Relaxed structures: Fm-3m LiI(100) on Pmna PdP2O6(010)

3 cells of LiI(100) on 1 of PdP2O6(010), with [011] along [001]; the film is strained by −1.0% and −1.7% in the plane and +1.1% along its normal. The learned potential PET-MAD placed the film on the substrate, for up to three pairs of terminations. DFT then relaxed up to 6 Å on each side of the interface, with the rest of the substrate held and the rest of the film rigid, and the same atoms of each slab alone.

The interface (21 I, 21 Li, 60 O, 20 P and 10 Pd atoms), relaxed in r2SCAN+rVV10:
132
Lattice="4.148 0 0 0 12.543 0 0 0 60.48" pbc="T T F"
O 3.577 1.114 7.781
O 1.051 3.144 7.917
O 2.644 5.205 7.855
P 0.037 2.129 8.631
P 2.053 4.141 8.662
O 3.125 3.135 9.297
O 0.863 1.599 9.839
O 1.225 4.637 9.884
Pd 0.08 0.106 10.791
Pd 2.007 6.159 10.784
O 2.776 7.687 11.921
O 3.44 11.132 11.929
O 3.34 1.437 12.026
O 2.895 4.84 12.042
O 1.035 9.409 12.325
O 1.038 3.137 12.357
P 2.069 8.413 13.019
P 0.002 10.401 13.023
P 4.144 2.166 13.062
P 2.08 4.105 13.065
O 3.108 9.408 13.715
O 3.111 3.134 13.796
O 0.767 1.421 14.099
O 1.307 4.851 14.099
O 1.307 7.692 14.099
O 0.767 11.122 14.099
Pd 0 0 15.277
Pd 2.074 6.271 15.277
O 3.381 1.421 16.454
O 2.841 4.851 16.454
O 2.841 7.692 16.454
O 3.381 11.122 16.454
O 1.037 3.136 16.801
O 1.037 9.407 16.801
P 0 2.156 17.505
P 2.074 4.116 17.505
P 2.074 8.427 17.505
P 0 10.387 17.505
O 3.111 3.136 18.208
O 3.111 9.407 18.208
O 0.767 1.421 18.555
O 1.307 4.851 18.555
O 1.307 7.692 18.555
O 0.767 11.122 18.555
Pd 0 0 19.733
Pd 2.074 6.271 19.733
O 3.381 1.421 20.91
O 2.841 4.851 20.91
O 2.841 7.692 20.91
O 3.381 11.122 20.91
O 1.037 3.136 21.257
O 1.037 9.407 21.257
P 0 2.156 21.961
P 2.074 4.116 21.961
P 2.074 8.427 21.961
P 0 10.387 21.961
O 3.111 3.136 22.664
O 3.111 9.407 22.664
O 0.767 1.421 23.012
O 1.307 4.851 23.012
O 1.307 7.692 23.012
O 0.767 11.122 23.012
Pd 0 0 24.189
Pd 2.074 6.271 24.189
O 3.396 1.402 25.402
O 2.826 4.87 25.404
O 2.845 7.691 25.359
O 3.37 11.126 25.358
O 1.038 3.136 25.732
O 1.032 9.408 25.681
P 0.007 2.153 26.45
P 2.067 8.43 26.405
P 4.145 10.385 26.405
P 2.067 4.119 26.452
O 3.111 3.135 27.149
O 3.106 9.408 27.116
O 1.275 7.699 27.445
O 0.788 11.116 27.447
O 0.751 1.453 27.543
O 1.322 4.817 27.545
Pd 2.054 6.304 28.7
Pd 0.001 12.514 28.694
O 2.805 7.692 29.874
O 3.379 11.133 29.864
O 1.015 9.412 30.2
P 0.002 10.405 30.949
P 2.03 8.423 30.953
O 3.089 9.417 31.601
O 1.35 7.665 32.015
O 0.683 11.166 32.008
Li 1.087 7.36 33.828
Li 0.948 11.465 33.822
I 3.022 1.062 34.34
I 3.161 5.21 34.337
Li 1.018 3.137 34.697
I 3.103 9.408 34.829
Li 3.08 0.99 37.225
Li 3.107 5.28 37.221
I 1.019 3.135 37.541
I 1.029 7.275 37.644
Li 3.093 9.406 37.602
I 1.011 11.538 37.645
I 3.093 1.044 40.59
Li 1.019 3.135 40.59
I 3.093 5.225 40.59
Li 1.019 7.316 40.59
I 3.093 9.406 40.59
Li 1.019 11.497 40.59
Li 3.093 1.044 43.609
I 1.019 3.135 43.609
Li 3.093 5.225 43.609
I 1.019 7.316 43.609
Li 3.093 9.406 43.609
I 1.019 11.497 43.609
I 3.093 1.044 46.628
Li 1.019 3.135 46.628
I 3.093 5.225 46.628
Li 1.019 7.316 46.628
I 3.093 9.406 46.628
Li 1.019 11.497 46.628
I 1.025 3.133 49.568
I 1.025 7.314 49.568
I 1.025 11.495 49.568
Li 3.107 1.05 49.71
Li 3.107 5.231 49.71
Li 3.107 9.412 49.71
Li 1.022 3.134 52.371
Li 1.022 7.315 52.371
Li 1.022 11.496 52.371
I 3.096 1.039 52.657
I 3.096 5.22 52.657
I 3.096 9.401 52.657

The strained slab of Fm-3m LiI(100) alone (21 I and 21 Li atoms), relaxed in r2SCAN+rVV10:
42
Lattice="4.148 0 0 0 12.543 0 0 0 32" pbc="T T F"
I 3.103 1.042 6.942
I 3.101 5.219 6.941
I 3.101 9.397 6.936
Li 1.02 7.303 7.232
Li 1.034 11.501 7.237
Li 1.029 3.132 7.251
Li 3.097 9.403 9.845
Li 3.097 1.045 9.869
Li 3.098 5.221 9.868
I 1.024 3.13 10.049
I 1.024 7.306 10.044
I 1.024 11.497 10.046
I 3.096 1.042 12.997
Li 1.022 3.132 12.997
I 3.096 5.223 12.997
Li 1.022 7.313 12.997
I 3.096 9.404 12.997
Li 1.022 11.494 12.997
Li 3.096 1.042 16.017
I 1.022 3.132 16.017
Li 3.096 5.223 16.017
I 1.022 7.313 16.017
Li 3.096 9.404 16.017
I 1.022 11.494 16.017
I 3.096 1.042 19.036
Li 1.022 3.132 19.036
I 3.096 5.223 19.036
Li 1.022 7.313 19.036
I 3.096 9.404 19.036
Li 1.022 11.494 19.036
I 1.028 3.131 21.976
I 1.028 7.312 21.976
I 1.028 11.493 21.976
Li 3.109 1.048 22.118
Li 3.109 5.229 22.118
Li 3.109 9.41 22.118
Li 1.025 3.132 24.779
Li 1.025 7.313 24.779
Li 1.025 11.494 24.779
I 3.099 1.037 25.064
I 3.099 5.218 25.064
I 3.099 9.399 25.064
